Relaxed point defects in HfTi2O6 (Pbcn)

Each is one defect in a periodic cell, named by the atoms that it adds and removes. Nearby atoms may have rearranged, and its site needn't be the most stable one. Unless it was free, the lattice is the bulk crystal's, which may come from another functional.

O in place of one Ti atom (Hf16O97Ti31, charge -5, atomic moments summing to 0.9 μB), loosely relaxed in r2SCAN:
144
Lattice="0 -10.6573 0 0 -5.3287 9.9613 -14.2119 0 0" pbc="T T T"
O -1.31 -8.49 0.041
O -1.324 -3.164 0.016
O -8.281 -10.286 0.059
O -8.28 -4.959 0.135
O -13.028 -2.276 0.075
O -5.985 -8.487 0.294
O -1.088 -5.855 0.308
O -5.992 -3.168 0.31
O -1.106 -0.531 0.286
O -10.856 -8.651 0.661
O -10.47 -5.985 0.681
O -10.862 -3.329 0.698
O -10.478 -0.649 0.683
Ti -4.709 -9.683 0.949
Ti -4.717 -4.354 0.949
Ti -2.402 -1.679 0.93
Ti -2.391 -7.012 0.956
Hf -14.141 -9.453 1.232
Hf -7.149 -6.756 1.208
Hf -14.162 -4.128 1.192
Hf -7.174 -1.447 1.192
Ti -9.535 -4.386 1.517
Ti -11.81 -1.666 1.493
Ti -9.52 -9.674 1.55
Ti -11.842 -7.14 1.59
O -3.69 -11.31 1.807
O -3.431 -8.643 1.805
O -3.697 -5.976 1.809
O -3.437 -3.317 1.805
O -13.079 -11.102 2.106
O -8.226 -8.401 2.088
O -13.007 -5.721 2.078
O -8.269 -3.099 2.053
O -5.789 -10.151 2.493
O -13.139 -8.217 2.492
O -1.382 -7.456 2.549
O -5.835 -4.844 2.473
O -1.341 -2.182 2.479
O -8.252 -11.01 2.561
O -8.303 -5.671 2.584
O -13.057 -2.992 2.565
O -1.1 -10.124 2.81
O -6.004 -7.453 2.799
O -1.093 -4.798 2.787
O -6.007 -2.129 2.784
O -10.331 -9.951 3.128
O -10.736 -7.235 3.087
O -10.826 -2.005 3.109
O -10.447 -4.609 3.209
Ti -2.399 -3.648 3.435
Ti -4.735 -11.619 3.465
Ti -2.404 -8.952 3.455
Ti -4.719 -6.282 3.451
Hf -14.086 -6.558 3.645
Hf -14.192 -11.909 3.659
Hf -7.159 -9.17 3.659
Hf -7.207 -3.807 3.667
Ti -9.663 -11.452 4.027
Ti -9.531 -6.301 4
Ti -11.797 -3.561 3.997
O -3.44 -12.674 4.291
O -3.705 -10.002 4.287
O -3.447 -7.334 4.307
O -3.708 -4.663 4.291
O -8.274 -12.861 4.502
O -13.092 -10.33 4.595
O -8.256 -7.539 4.608
O -13.025 -4.932 4.561
O -5.819 -11.159 5.017
O -11.791 -10.858 5.001
O -1.365 -8.536 5.023
O -5.792 -5.818 5
O -1.333 -3.18 4.986
O -13.118 -13.047 5.064
O -8.256 -10.247 5.053
O -13.149 -7.643 5.146
O -8.289 -4.947 5.064
O -1.131 -11.205 5.256
O -6.003 -8.514 5.279
O -1.092 -5.876 5.257
O -6.04 -3.181 5.277
O -10.5 -5.982 5.66
O -10.88 -3.356 5.704
Ti -2.395 -12.357 5.93
Ti -4.72 -9.678 5.94
O -10.742 -8.603 5.937
Ti -2.382 -7.01 5.933
Ti -4.743 -4.326 5.931
O -9.987 -11.563 5.966
Hf -7.311 -12.12 6.121
Hf -14.102 -4.167 6.124
Hf -14.126 -9.427 6.16
Hf -7.149 -6.8 6.179
Ti -11.842 -7.132 6.346
Ti -11.779 -12.281 6.358
Ti -9.461 -9.686 6.513
Ti -9.517 -4.377 6.473
O -3.435 -13.971 6.797
O -3.682 -11.303 6.775
O -3.424 -8.628 6.79
O -3.686 -5.961 6.781
O -8.288 -13.747 7.105
O -13.08 -11.058 7.097
O -8.198 -8.422 7.111
O -13.021 -5.738 7.098
O -13.017 -13.642 7.501
O -1.34 -12.786 7.505
O -5.711 -10.083 7.525
O -1.313 -7.454 7.492
O -8.314 -5.695 7.528
O -5.814 -4.808 7.477
O -13.034 -8.324 7.571
O -6.034 -12.748 7.733
O -8.171 -10.932 7.67
O -1.093 -10.082 7.753
O -5.993 -7.434 7.779
O -1.077 -4.759 7.758
O -10.851 -12.602 8.176
O -10.446 -9.963 8.224
O -10.877 -7.264 8.228
O -10.462 -4.616 8.182
Ti -2.371 -14.27 8.429
Ti -4.731 -11.63 8.392
Ti -2.397 -8.949 8.422
Ti -4.709 -6.272 8.415
Hf -14.144 -11.815 8.636
Hf -14.127 -6.472 8.635
Hf -7.159 -14.476 8.685
Hf -7.142 -9.201 8.688
Ti -11.833 -14.218 8.925
Ti -9.529 -11.605 9.006
Ti -11.799 -8.918 8.967
Ti -9.516 -6.268 8.959
O -3.672 -15.32 9.276
O -3.431 -12.657 9.283
O -3.657 -10.001 9.293
O -3.433 -7.33 9.271
O -13.049 -15.503 9.591
O -8.255 -12.86 9.597
O -13.061 -10.164 9.563
O -8.272 -7.537 9.57
O -5.812 -11.122 9.937
O -12.993 -12.906 9.956
O -5.801 -5.794 9.958

Hf in place of one O atom (Hf17O95Ti32, charge +2, atomic moments summing to 1.8 μB), loosely relaxed in r2SCAN:
144
Lattice="0 -10.6573 0 0 -5.3287 9.9613 -14.2119 0 0" pbc="T T T"
O -8.242 -10.332 0.006
O -12.947 -7.579 0.036
O -8.354 -4.925 0.011
O -13.003 -2.27 0.098
O -5.977 -3.155 0.35
O -1.122 -0.495 0.317
O -5.949 -8.481 0.388
O -1.134 -5.81 0.371
O -10.547 -0.66 0.616
O -10.527 -5.981 0.66
O -10.819 -3.294 0.693
O -10.858 -8.671 0.768
Ti -4.661 -9.72 0.921
Ti -2.398 -7.012 0.98
Ti -4.733 -4.367 0.984
Ti -2.378 -1.702 0.956
Hf -0.012 -9.518 1.195
Hf -14.191 -4.099 1.243
Hf -7.084 -1.494 1.215
Ti -9.502 -9.833 1.338
Hf -7.058 -6.797 1.277
Ti -11.834 -6.975 1.493
Ti -9.46 -4.328 1.463
Ti -11.834 -1.657 1.545
O -3.684 -11.331 1.8
O -3.394 -8.681 1.775
O -3.734 -5.998 1.806
O -3.411 -3.336 1.796
O -13.079 -5.739 2.135
O -13.048 -11.052 2.22
O -8.189 -3.208 2.184
O -5.891 -10.375 2.329
O -8.237 -8.655 2.349
O -8.518 -11.275 2.388
O -5.926 -4.982 2.397
O -1.267 -2.24 2.425
O -13.157 -8.3 2.514
O -1.355 -7.507 2.507
O -8.455 -5.842 2.451
O -13.027 -2.992 2.591
O -1.147 -10.18 2.817
O -5.925 -7.567 2.844
O -1.129 -4.824 2.823
O -5.932 -2.229 2.822
O -10.589 -4.537 3.092
O -10.899 -7.288 3.182
O -10.869 -1.905 3.191
Ti -4.672 -11.673 3.435
Ti -2.386 -8.961 3.448
Ti -2.394 -3.628 3.438
Ti -4.689 -6.282 3.476
Hf -0.014 -6.453 3.69
Hf -0.034 -11.876 3.762
Hf -6.725 -9.259 3.766
Hf -7 -3.802 3.789
Ti -9.44 -11.678 3.985
Ti -12.213 -8.942 3.999
Hf -9.543 -8.564 3.958
Ti -9.549 -5.881 4.025
Ti -11.865 -3.556 4.042
O -3.389 -12.671 4.293
O -3.775 -9.974 4.253
O -3.421 -7.329 4.307
O -3.718 -4.662 4.281
O -13.089 -4.826 4.64
O -8.095 -12.731 4.69
O -13.205 -10.249 4.736
O -8.173 -7.317 4.707
O -8.392 -10.051 4.826
O -5.899 -11.005 4.859
O -5.912 -5.665 4.881
O -1.224 -3.069 4.898
O -1.295 -8.462 4.958
O -8.405 -4.658 4.998
O -12.992 -12.892 5.089
O -13.05 -7.556 5.054
O -1.199 -11.145 5.335
O -1.143 -5.801 5.317
O -5.866 -8.421 5.396
O -5.87 -3.082 5.371
O -10.819 -8.69 5.578
O -10.485 -11.296 5.665
O -10.544 -5.931 5.706
O -10.807 -3.278 5.676
Ti -2.362 -7.04 5.931
Ti -2.378 -12.395 5.957
Ti -4.637 -9.727 5.986
Ti -4.672 -4.388 5.962
Hf -14.194 -4.114 6.239
Hf -6.974 -12.151 6.31
Hf -0.09 -9.478 6.336
Hf -7.002 -6.801 6.297
Ti -11.801 -12.311 6.529
Ti -11.816 -7.02 6.494
Ti -9.509 -9.783 6.642
Ti -9.497 -4.28 6.566
O -3.36 -14.032 6.789
O -3.722 -11.366 6.779
O -3.38 -8.684 6.812
O -3.715 -6.029 6.762
O -8.195 -8.527 7.12
O -13.061 -5.806 7.122
O -8.174 -13.803 7.197
O -13.101 -11.134 7.175
O -1.203 -12.967 7.396
O -5.891 -10.354 7.362
O -1.22 -7.645 7.401
O -8.391 -5.797 7.442
O -5.896 -5.011 7.368
O -12.941 -13.749 7.543
O -8.349 -11.137 7.511
O -12.986 -8.393 7.554
O -1.111 -4.896 7.811
O -5.896 -12.932 7.879
O -1.19 -10.249 7.86
O -5.926 -7.602 7.863
O -10.806 -7.367 8.123
O -10.781 -12.684 8.16
O -10.53 -10.032 8.223
O -10.462 -4.657 8.213
Ti -2.345 -14.326 8.435
Ti -4.68 -6.347 8.428
Ti -4.67 -11.657 8.473
Ti -2.411 -8.984 8.481
Hf -7.018 -14.55 8.746
Hf -0.01 -11.883 8.743
Hf -7.07 -9.238 8.705
Hf -14.182 -6.566 8.687
Ti -9.469 -6.363 8.919
Ti -11.815 -14.302 9.012
Ti -9.477 -11.695 9.036
Ti -11.835 -8.973 9.029
O -3.688 -15.35 9.243
O -3.37 -12.686 9.265
O -3.736 -10.019 9.281
O -3.384 -7.361 9.273
O -13.065 -15.548 9.614
O -13.097 -10.188 9.625
O -8.239 -7.565 9.611
O -8.245 -12.904 9.735
O -1.213 -13.724 9.905
O -5.891 -11.076 9.885
O -1.245 -8.421 9.904
O -5.831 -5.751 9.851

Hf in place of one O atom (Hf17O95Ti32, charge +4), loosely relaxed in r2SCAN:
144
Lattice="0 -10.6573 0 0 -5.3287 9.9613 -14.2119 0 0" pbc="T T T"
O -12.902 -7.532 0.032
O -12.973 -2.238 0.073
O -1.14 -0.485 0.333
O -5.938 -8.475 0.406
O -1.139 -5.803 0.377
O -5.969 -3.15 0.353
O -10.54 -0.644 0.621
O -10.512 -5.964 0.663
O -10.805 -3.27 0.673
O -10.819 -8.649 0.766
Ti -4.646 -9.723 0.916
Ti -2.392 -7.02 0.982
Ti -4.725 -4.373 0.973
Ti -2.381 -1.718 0.958
Hf -0.071 -9.512 1.24
Hf -7.081 -1.491 1.225
Ti -9.487 -9.829 1.311
Hf -7.04 -6.785 1.293
Hf -0.012 -4.12 1.262
Ti -9.442 -4.292 1.41
Ti -11.807 -6.962 1.505
Ti -11.834 -1.643 1.558
O -3.681 -11.341 1.799
O -3.377 -8.693 1.781
O -3.73 -6.015 1.813
O -3.403 -3.353 1.797
O -13.062 -11.067 2.239
O -13.081 -5.772 2.155
O -8.182 -3.187 2.175
O -5.888 -10.41 2.302
O -8.52 -11.236 2.408
O -8.253 -8.649 2.371
O -1.273 -7.599 2.447
O -5.926 -5.006 2.383
O -1.249 -2.295 2.402
O -13.065 -8.357 2.502
O -8.458 -5.8 2.482
O -13.016 -3.013 2.572
O -1.171 -10.228 2.844
O -1.144 -4.878 2.838
O -5.92 -2.243 2.82
O -5.936 -7.589 2.858
O -10.597 -4.505 3.072
O -10.83 -7.238 3.217
O -10.865 -1.896 3.195
Ti -4.653 -11.686 3.436
Ti -2.396 -3.658 3.443
Ti -2.395 -8.975 3.465
Ti -4.692 -6.299 3.48
Hf -6.704 -9.318 3.741
Hf -0.026 -6.489 3.712
Hf -0.075 -11.893 3.767
Hf -6.965 -3.798 3.76
Ti -9.439 -11.685 4.009
Ti -12.202 -9.018 3.98
Hf -9.497 -8.476 3.99
Ti -9.561 -5.68 4.028
Ti -11.927 -3.527 4.065
O -3.379 -12.686 4.29
O -3.796 -9.978 4.251
O -3.4 -7.339 4.294
O -3.73 -4.679 4.284
O -13.095 -4.822 4.65
O -8.1 -12.72 4.69
O -13.217 -10.255 4.74
O -8.254 -7.196 4.728
O -5.91 -11.017 4.85
O -8.427 -10.022 4.809
O -1.251 -8.427 4.928
O -5.935 -5.665 4.872
O -1.211 -3.059 4.879
O -12.978 -7.578 5.015
O -8.439 -4.584 4.974
O -12.989 -12.878 5.084
O -1.216 -11.135 5.345
O -1.138 -5.798 5.328
O -5.91 -8.434 5.382
O -5.872 -3.087 5.366
O -10.777 -8.712 5.565
O -10.479 -11.295 5.679
O -10.55 -5.904 5.669
O -10.809 -3.272 5.676
Ti -2.361 -7.04 5.934
Ti -2.389 -12.397 5.962
Ti -4.662 -9.722 5.994
Ti -4.675 -4.393 5.963
Hf -6.961 -12.169 6.317
Hf -0.103 -9.485 6.346
Hf -6.995 -6.791 6.311
Hf -0.009 -4.113 6.257
Ti -11.829 -6.995 6.488
Ti -11.798 -12.314 6.552
Ti -9.536 -4.249 6.636
Ti -9.542 -9.799 6.692
O -3.361 -14.037 6.786
O -3.738 -11.369 6.774
O -3.375 -8.696 6.795
O -3.723 -6.039 6.758
O -8.219 -8.544 7.116
O -13.068 -5.809 7.133
O -8.168 -13.81 7.213
O -13.103 -11.141 7.182
O -1.192 -12.989 7.375
O -5.91 -10.373 7.359
O -1.213 -7.663 7.389
O -8.418 -5.797 7.419
O -5.911 -5.034 7.353
O -12.937 -13.755 7.546
O -8.381 -11.153 7.476
O -12.973 -8.402 7.528
O -1.125 -4.912 7.819
O -5.881 -12.952 7.884
O -1.195 -10.266 7.867
O -5.922 -7.617 7.856
O -10.793 -7.378 8.086
O -10.758 -12.698 8.154
O -10.537 -10.033 8.214
O -10.488 -4.669 8.225
Ti -2.348 -14.325 8.433
Ti -4.677 -6.352 8.432
Ti -4.663 -11.663 8.476
Ti -2.409 -8.987 8.476
Hf -0.021 -11.891 8.749
Hf -7.054 -9.227 8.704
Hf 0.001 -6.561 8.705
Hf -6.984 -14.551 8.755
Ti -9.479 -6.379 8.907
Ti -11.851 -14.298 9.043
Ti -9.467 -11.719 9.047
Ti -11.877 -8.948 9.034
O -3.695 -15.356 9.235
O -3.36 -12.691 9.271
O -3.736 -10.023 9.274
O -3.383 -7.37 9.272
O -13.095 -15.519 9.648
O -13.105 -10.169 9.637
O -8.232 -7.555 9.609
O -8.229 -12.899 9.751
O -5.85 -5.736 9.831
O -1.185 -13.707 9.872
O -5.889 -11.077 9.881
O -1.221 -8.404 9.881
O -8.263 -15.641 9.957
O -8.348 -10.252 9.954

Hf in place of one O atom (Hf17O95Ti32, charge +6), loosely relaxed in r2SCAN:
144
Lattice="0 -10.6573 0 0 -5.3287 9.9613 -14.2119 0 0" pbc="T T T"
O -8.339 -4.921 0.029
O -12.946 -2.309 0.018
O -5.905 -8.388 0.347
O -1.21 -5.695 0.285
O -1.173 -0.403 0.322
O -5.934 -3.074 0.356
O -10.838 -8.608 0.61
O -10.736 -3.47 0.561
O -10.48 -6.04 0.702
O -10.574 -0.748 0.671
Ti -4.697 -9.668 0.946
Ti -2.435 -6.933 0.94
Ti -4.702 -4.325 0.944
Ti -2.398 -1.697 0.981
Hf -0.462 -9.34 1.244
Hf -0.077 -4.189 1.185
Hf -7.047 -1.467 1.239
Hf -7.002 -6.743 1.253
Hf -11.876 -10.175 1.533
Ti -9.169 -9.601 1.47
Ti -11.77 -2.309 1.534
Ti -9.396 -4.426 1.562
O -3.251 -8.692 1.696
Ti -11.666 -6.963 1.744
O -3.728 -11.315 1.761
O -3.735 -5.965 1.778
O -3.364 -3.318 1.763
O -13.151 -5.979 2.116
O -13.124 -11.471 2.216
O -8.11 -8.412 2.208
O -8.213 -3.149 2.15
O -12.923 -8.577 2.284
O -1.203 -7.609 2.343
O -5.891 -10.251 2.377
O -5.898 -4.937 2.36
O -1.183 -2.314 2.362
O -8.4 -11.059 2.45
O -8.344 -5.78 2.535
O -12.882 -3.411 2.501
O -5.892 -7.525 2.838
O -1.167 -4.894 2.813
O -5.957 -2.193 2.834
O -1.223 -10.222 2.894
O -10.567 -9.917 3.07
O -10.528 -4.72 3.158
O -10.796 -2.069 3.182
O -10.795 -7.351 3.282
Ti -4.731 -11.589 3.424
Ti -2.395 -3.629 3.431
Ti -2.453 -8.917 3.485
Ti -4.728 -6.248 3.46
Hf -7.049 -3.829 3.734
Hf -0.124 -11.882 3.824
Hf -6.983 -9.158 3.833
Hf -0.115 -6.467 3.794
Ti -9.494 -11.635 4.003
Ti -9.415 -6.259 4.095
Ti -11.769 -3.73 4.15
O -3.389 -12.621 4.218
O -3.755 -9.95 4.27
Ti -11.784 -8.889 4.258
O -3.378 -7.278 4.255
O -3.733 -4.617 4.272
O -8.231 -12.788 4.636
O -13.115 -10.121 4.598
O -8.18 -7.466 4.686
O -13.116 -4.86 4.708
O -1.195 -8.25 4.825
O -1.204 -2.97 4.829
O -5.926 -10.957 4.855
O -5.926 -5.646 4.86
O -12.963 -12.907 5.027
O -8.409 -10.169 4.957
O -12.942 -7.519 4.997
O -8.395 -4.817 4.981
O -1.212 -11.028 5.342
O -5.955 -3.062 5.318
O -5.901 -8.376 5.362
O -1.196 -5.668 5.36
O -10.552 -11.276 5.589
O -10.536 -5.95 5.654
O -10.804 -8.623 5.763
O -10.845 -3.312 5.773
Ti -2.468 -12.306 5.872
Ti -2.43 -6.943 5.93
Ti -4.74 -4.329 5.919
Ti -4.702 -9.666 5.968
Hf -7.056 -12.099 6.224
Hf -0.07 -9.385 6.177
Hf -7.025 -6.773 6.289
Hf -0.056 -4.05 6.258
Ti -11.851 -12.248 6.464
Ti -9.416 -9.702 6.528
Ti -9.429 -4.338 6.501
Ti -11.826 -6.918 6.557
O -3.412 -13.95 6.738
O -3.376 -8.61 6.741
O -3.741 -11.288 6.754
O -3.743 -5.951 6.761
O -13.127 -11.044 7.059
O -8.202 -13.808 7.154
O -8.185 -8.5 7.153
O -1.261 -12.923 7.258
O -1.23 -7.56 7.347
O -13.061 -5.712 7.271
O -5.931 -4.966 7.341
O -5.914 -10.281 7.352
O -8.39 -11.132 7.473
O -13.011 -8.371 7.488
O -8.429 -5.815 7.458
O -13.069 -13.577 7.656
O -5.937 -12.86 7.805
O -1.192 -10.159 7.765
O -1.148 -4.826 7.842
O -5.925 -7.54 7.852
O -10.524 -10.057 8.122
O -10.82 -7.379 8.14
O -10.517 -4.739 8.131
O -10.848 -12.651 8.178
Ti -2.428 -14.24 8.359
Ti -4.71 -11.606 8.417
Ti -2.452 -8.892 8.421
Ti -4.701 -6.267 8.435
Hf -0.189 -11.721 8.554
Hf -7.004 -14.47 8.717
Hf -7.041 -9.183 8.746
Hf -0.075 -6.562 8.711
Ti -11.705 -14.258 8.768
Ti -11.883 -9.065 8.862
Ti -9.453 -11.635 9.016
Ti -9.492 -6.392 8.961
O -3.721 -15.272 9.221
O -3.377 -12.619 9.245
O -3.725 -9.955 9.231
O -3.379 -7.297 9.255
O -13.089 -10.322 9.597
O -8.207 -7.51 9.631
O -1.101 -13.484 9.726
O -8.211 -12.846 9.669
O -5.88 -10.981 9.833
O -1.2 -8.322 9.814
O -8.356 -15.54 9.919
O -13.082 -15.185 9.854
O -5.887 -5.652 9.853

Hf in place of one O atom (Hf17O95Ti32, charge +3, atomic moments summing to 1 μB), loosely relaxed in r2SCAN:
144
Lattice="0 -10.6573 0 0 -5.3287 9.9613 -14.2119 0 0" pbc="T T T"
O -12.918 -7.55 0.022
O -12.985 -2.25 0.083
O -1.139 -0.487 0.323
O -5.941 -8.475 0.399
O -1.141 -5.801 0.373
O -5.97 -3.151 0.353
O -10.542 -0.656 0.617
O -10.523 -5.974 0.657
O -10.812 -3.283 0.683
O -10.835 -8.665 0.779
Ti -4.654 -9.721 0.923
Ti -2.395 -7.015 0.981
Ti -4.729 -4.371 0.983
Ti -2.384 -1.711 0.958
Hf -0.053 -9.521 1.212
Hf -7.078 -1.495 1.225
Ti -9.484 -9.846 1.309
Hf -7.047 -6.791 1.289
Hf -0.001 -4.108 1.261
Ti -9.457 -4.316 1.45
Ti -11.828 -6.969 1.496
Ti -11.833 -1.653 1.556
O -3.687 -11.336 1.801
O -3.384 -8.688 1.778
O -3.733 -6.007 1.809
O -3.406 -3.343 1.796
O -13.089 -5.756 2.143
O -13.053 -11.06 2.227
O -8.184 -3.201 2.177
O -5.893 -10.385 2.324
O -8.517 -11.257 2.398
O -8.255 -8.656 2.351
O -5.928 -4.995 2.393
O -1.252 -2.271 2.408
O -13.125 -8.33 2.496
O -1.314 -7.553 2.475
O -8.459 -5.832 2.458
O -13.016 -3.004 2.581
O -1.16 -10.208 2.832
O -1.141 -4.852 2.835
O -5.928 -2.236 2.826
O -5.931 -7.578 2.854
O -10.587 -4.522 3.087
O -10.896 -7.261 3.202
O -10.866 -1.891 3.198
Ti -4.668 -11.677 3.438
Ti -2.397 -3.637 3.443
Ti -2.389 -8.968 3.457
Ti -4.689 -6.29 3.48
Hf -0.021 -6.468 3.705
Hf -0.049 -11.888 3.767
Hf -6.72 -9.279 3.77
Hf -6.996 -3.805 3.78
Ti -9.437 -11.673 4.004
Ti -12.22 -8.976 3.969
Hf -9.532 -8.507 3.955
Ti -9.555 -5.827 4.032
Ti -11.878 -3.552 4.05
O -3.384 -12.675 4.291
O -3.781 -9.976 4.257
O -3.408 -7.333 4.299
O -3.723 -4.669 4.282
O -13.09 -4.829 4.644
O -8.098 -12.724 4.689
O -13.204 -10.258 4.739
O -8.182 -7.281 4.705
O -8.414 -10.025 4.827
O -5.906 -11.007 4.857
O -1.27 -8.443 4.941
O -5.917 -5.666 4.88
O -1.218 -3.061 4.887
O -13.012 -7.578 5.039
O -8.418 -4.634 4.993
O -12.991 -12.893 5.089
O -1.204 -11.139 5.339
O -1.14 -5.798 5.325
O -5.876 -8.425 5.396
O -5.872 -3.083 5.369
O -10.775 -8.703 5.574
O -10.481 -11.291 5.675
O -10.55 -5.921 5.698
O -10.805 -3.274 5.676
Ti -2.361 -7.038 5.933
Ti -2.382 -12.393 5.958
Ti -4.645 -9.726 5.993
Ti -4.674 -4.389 5.962
Hf -14.202 -4.11 6.241
Hf -6.968 -12.159 6.313
Hf -0.09 -9.483 6.336
Hf -6.999 -6.796 6.298
Ti -11.801 -12.317 6.538
Ti -11.824 -7.003 6.495
Ti -9.507 -4.264 6.592
Ti -9.535 -9.793 6.68
O -3.36 -14.032 6.785
O -3.729 -11.366 6.779
O -3.376 -8.688 6.805
O -3.718 -6.032 6.761
O -8.219 -8.543 7.122
O -13.067 -5.809 7.13
O -8.164 -13.808 7.205
O -13.102 -11.142 7.18
O -1.196 -12.976 7.383
O -5.905 -10.362 7.362
O -1.217 -7.651 7.395
O -8.406 -5.806 7.426
O -5.903 -5.02 7.361
O -12.932 -13.758 7.541
O -8.381 -11.149 7.477
O -12.977 -8.402 7.54
O -1.116 -4.899 7.813
O -5.885 -12.938 7.881
O -1.191 -10.254 7.86
O -5.929 -7.605 7.86
O -10.8 -7.375 8.105
O -10.767 -12.69 8.157
O -10.537 -10.03 8.205
O -10.469 -4.662 8.219
Ti -2.348 -14.324 8.43
Ti -4.68 -6.348 8.43
Ti -4.666 -11.655 8.477
Ti -2.408 -8.986 8.478
Hf -6.994 -14.544 8.75
Hf -0.019 -11.885 8.747
Hf -7.062 -9.229 8.71
Hf -14.204 -6.56 8.698
Ti -9.472 -6.374 8.905
Ti -11.829 -14.302 9.025
Ti -9.472 -11.71 9.049
Ti -11.866 -8.952 9.039
O -3.693 -15.349 9.239
O -3.366 -12.686 9.267
O -3.737 -10.018 9.28
O -3.385 -7.363 9.273
O -13.081 -15.53 9.631
O -13.105 -10.172 9.634
O -8.23 -7.555 9.611
O -8.232 -12.898 9.74
O -5.84 -5.741 9.845
O -1.197 -13.709 9.884
O -5.894 -11.07 9.884
O -1.23 -8.407 9.89
O -8.251 -15.651 9.953
O -8.363 -10.246 9.954

Hf in place of one O atom (Hf17O95Ti32, charge +1, atomic moments summing to 0.9 μB), loosely relaxed in r2SCAN:
144
Lattice="0 -10.6573 0 0 -5.3287 9.9613 -14.2119 0 0" pbc="T T T"
O -8.242 -10.334 0.005
O -12.949 -7.583 0.036
O -8.35 -4.925 0.024
O -13.015 -2.275 0.107
O -5.973 -3.16 0.344
O -1.116 -0.499 0.312
O -5.956 -8.483 0.382
O -1.131 -5.814 0.367
O -10.544 -0.658 0.621
O -10.524 -5.99 0.67
O -10.827 -3.301 0.705
O -10.861 -8.68 0.769
Ti -4.666 -9.718 0.923
Ti -2.399 -7.01 0.977
Ti -4.73 -4.367 0.983
Ti -2.373 -1.698 0.956
Hf -14.209 -9.518 1.18
Hf -14.18 -4.096 1.237
Hf -7.075 -1.503 1.207
Hf -7.07 -6.797 1.265
Ti -9.492 -9.831 1.354
Ti -11.829 -6.986 1.507
Ti -9.466 -4.338 1.479
Ti -11.834 -1.661 1.538
O -3.685 -11.326 1.796
O -3.4 -8.675 1.773
O -3.735 -5.995 1.803
O -3.413 -3.332 1.798
O -13.071 -5.732 2.134
O -13.048 -11.052 2.21
O -8.19 -3.216 2.187
O -5.891 -10.362 2.338
O -8.503 -11.297 2.37
O -8.27 -8.655 2.363
O -8.446 -5.844 2.449
O -5.921 -4.973 2.4
O -1.275 -2.22 2.439
O -13.182 -8.28 2.497
O -1.377 -7.48 2.52
O -13.03 -2.99 2.595
O -1.141 -10.163 2.807
O -5.934 -7.557 2.836
O -1.126 -4.809 2.818
O -5.93 -2.227 2.82
O -10.581 -4.556 3.106
O -10.888 -7.315 3.187
O -10.87 -1.919 3.182
Ti -4.674 -11.669 3.432
Ti -2.383 -8.954 3.443
Ti -2.394 -3.62 3.441
Ti -4.695 -6.279 3.472
Hf -0.016 -6.441 3.686
Hf -0.018 -11.864 3.762
Hf -6.748 -9.241 3.769
Hf -7.007 -3.809 3.796
Ti -9.435 -11.692 3.961
Ti -12.223 -8.903 3.99
Hf -9.576 -8.668 4.028
Ti -9.542 -5.96 4.018
Ti -11.851 -3.566 4.035
O -3.39 -12.667 4.294
O -3.761 -9.972 4.251
O -3.431 -7.326 4.309
O -3.719 -4.659 4.279
O -13.091 -4.823 4.636
O -8.086 -12.754 4.683
O -13.206 -10.245 4.73
O -8.181 -7.358 4.699
O -8.337 -10.108 4.835
O -5.877 -11.005 4.862
O -5.914 -5.67 4.883
O -1.232 -3.077 4.91
O -1.308 -8.466 4.964
O -8.401 -4.692 4.999
O -12.994 -12.895 5.089
O -13.079 -7.536 5.065
O -1.196 -11.146 5.332
O -1.151 -5.799 5.313
O -5.857 -8.418 5.391
O -5.868 -3.084 5.37
O -10.491 -11.293 5.637
O -10.872 -8.656 5.621
O -10.545 -5.925 5.709
O -10.805 -3.274 5.672
Ti -2.366 -7.038 5.931
Ti -2.374 -12.394 5.956
Ti -4.629 -9.726 5.977
Ti -4.675 -4.386 5.961
Hf -14.185 -4.114 6.24
Hf -6.983 -12.139 6.298
Hf -0.078 -9.472 6.325
Hf -7.016 -6.813 6.292
Ti -11.798 -12.302 6.517
Ti -11.806 -7.031 6.491
Ti -9.493 -4.289 6.543
Ti -9.483 -9.798 6.627
O -3.364 -14.029 6.79
O -3.712 -11.361 6.78
O -3.381 -8.68 6.814
O -3.715 -6.026 6.762
O -8.174 -8.516 7.125
O -13.066 -5.797 7.116
O -8.177 -13.802 7.184
O -13.099 -11.126 7.17
O -1.21 -12.954 7.406
O -5.874 -10.341 7.362
O -1.23 -7.63 7.409
O -8.387 -5.794 7.445
O -5.893 -5.001 7.374
O -12.945 -13.739 7.543
O -8.308 -11.142 7.547
O -12.999 -8.38 7.566
O -1.112 -4.887 7.811
O -5.901 -12.922 7.872
O -1.183 -10.237 7.855
O -5.925 -7.593 7.862
O -10.819 -7.352 8.148
O -10.788 -12.681 8.155
O -10.537 -10.032 8.245
O -10.457 -4.652 8.207
Ti -2.349 -14.321 8.435
Ti -4.681 -6.343 8.426
Ti -4.673 -11.653 8.466
Ti -2.408 -8.982 8.479
Hf -7.034 -14.541 8.738
Hf -14.21 -11.878 8.74
Hf -7.076 -9.242 8.701
Hf -14.168 -6.562 8.675
Ti -9.467 -6.356 8.923
Ti -11.803 -14.295 9.006
Ti -9.483 -11.678 9.029
Ti -11.824 -8.977 9.025
O -3.688 -15.344 9.245
O -3.375 -12.682 9.263
O -3.732 -10.017 9.281
O -3.385 -7.355 9.274
O -13.056 -15.551 9.604
O -13.098 -10.192 9.622
O -8.24 -7.568 9.612
O -8.252 -12.909 9.731
O -1.222 -13.73 9.914
O -5.888 -11.08 9.885
O -1.259 -8.432 9.919
O -5.825 -5.753 9.857
